Crystal record: BaGeF6 (R-3)

This crystal was built from SrGeF6 (R-3; itself a constructed crystal) by replacing Sr by Ba.

Method
Our DFT code relaxed the cell in PBEsol, with our DFT code's soft PAW datasets, plane waves to 420 eV, Gaussian smearing of 0.02 eV. A copy was also relaxed with the hybrid HSE06 (our DFT code) and the hybrid HSEsol+SOC (our DFT code).

Computing times, on virtual CPUs of a shared AMD EPYC server
Method | k-points | One run
PBEsol (our DFT code) | 5×5×5 | 16 s on 1 CPU
r2SCAN (our DFT code) | 5×5×5 | 12 s on 1 CPU
HSE06 (our DFT code) | 3×3×3 | 31 s on 1 CPU
HSEsol+SOC (our DFT code) | 3×3×3 | 1.9 min on 2 CPUs
One run is the wall time to compute the 8-atom cell from scratch, at fixed geometry with those k-points, plus any analysis of its bands, orbitals and charges, which differs between methods. Semilocal runs correct the energies, forces and stresses of HSE06 (our DFT code) and HSEsol+SOC (our DFT code) for a coarse k-mesh, and a single run's time leaves them out.

HSEsol is HSE06's screened hybrid on PBEsol in place of PBE. The HSE06 k-mesh is coarse, which can put its gap about 0.05 eV off.

Structure
data_BaGeF6
_symmetry_space_group_name_H-M 'R-3'
_symmetry_Int_Tables_number 148
_cell_length_a 5.461
_cell_length_b 5.461
_cell_length_c 15.034
_cell_angle_alpha 90
_cell_angle_beta 90
_cell_angle_gamma 120
loop_
_atom_site_label
_atom_site_fract_x
_atom_site_fract_y
_atom_site_fract_z
F1 0.0857 0.3783 0.2367
Ge1 0 0 0.5
Ba1 0 0 0

Ba has 6 F at 2.62 Å; Ge has 6 F at 1.81 Å.

Properties
Property | Method and value
Band gap (eV) | PBEsol gives 6.27, HSE06 gives 8.69, HSEsol+SOC gives 8.89
Formation energy (eV/atom) | PBEsol gives −3.084, HSE06 gives −3.214
Volume per atom (Å³) | PBEsol gives 16.18, HSE06 gives 18.52, HSEsol+SOC gives 15.82
Mean static permittivity | PBEsol gives 7.1
Bulk modulus (GPa) | HSE06 gives 3
Harmonic-mean electron mass (m_e) | PBEsol gives 0.654, HSE06 gives 0.596, HSEsol+SOC gives 0.573

In PBEsol the gap is indirect; the valence edge is mainly F p. In VASP, PBEsol gives a volume per atom of 15.67 Å³. OptPBE-vdW in the program VASP disagrees on the bulk modulus, giving 24 GPa.

Stability
At 0 K, PBEsol finds almost no stiffness against one strain, though PBEsol in the program VASP finds no imaginary vibration at the zone centre.